Rb2Ra2S2O (Cm)

Rb2Ra2S2O was built from Rb2Ra2O3 (C2/m; itself a constructed crystal) by replacing 66.7% of the O by S in an ordered pattern.

Method
The DFT code relaxed the cell in HSE06, with the DFT code's soft PAW datasets, plane waves to 540 eV, Gaussian smearing of 0.02 eV, and energies, forces and stresses corrected to twice the k-points along each axis by r2SCAN's change. A copy was also relaxed with r2SCAN, the machine-learned potential PET-MAD-S 1.6 and r2SCAN+D4.

Computing times, on virtual CPUs of a shared AMD EPYC server
Method | k-points | One run
HSE06 | 5×5×3 | 1.7 min on 4 CPUs
r2SCAN | 7×7×4 | 3 min on 1 CPU
r2SCAN+D4 | 7×7×4 | 2.1 min on 1 CPU
r2SCANh | 4×4×3 | 2.2 min on 2 CPUs
PET-MAD-S 1.6 | n/a | under 1 s on 1 CPU
One run is the wall time to compute the 7-atom cell from scratch, at fixed geometry with those k-points, plus any analysis of its bands, orbitals and charges, which differs between methods. Semilocal runs correct the energies, forces and stresses of HSE06 and r2SCANh for a coarse k-mesh, and a single run's time leaves them out.

Spin-orbit coupling is left out of the properties listed below, though the crystal holds Ra. The formation energy's elemental references include the S8 molecule.

Properties
Property | HSE06 | r2SCAN | PET-MAD-S 1.6 | r2SCAN+D4
Band gap (eV) | 2.07 | 1.55 | n/a | 1.56
Formation energy (eV/atom) | −1.615 | −1.767 | n/a | −1.792
Volume per atom (Å³) | 38.87 | 38.56 | 38.06 | 37.99
Bulk modulus (GPa) | n/a | n/a | 20 | n/a
Harmonic-mean electron mass (m_e) | n/a | 0.426 | n/a | 0.425
Shear modulus (GPa) | n/a | n/a | 12 | n/a

In HSE06 the gap is indirect.

Stability
At 0 K, HSE06 finds no imaginary vibration at the zone centre. Its HSE06 energy of mixing from Rb2Ra2O3 and Rb2Ra2S3 in the C2/m structure is +24 meV/atom.

Structure
The crystal is monoclinic, Cm (No. 8), with a = 15.488 Å, b = 4.448 Å, c = 8.040 Å, β = 100.8°. Its sites are S 2a (0.9965, 0, 0.028), 2a (0.2328, 0, 0.747); O 2a (0.7589, 0, 0.183); Rb 2a (0.1640, 0, 0.348), 2a (0.8616, 0, 0.652); Ra 2a (0.3536, 0, 0.112), 2a (0.6327, 0, 0.931).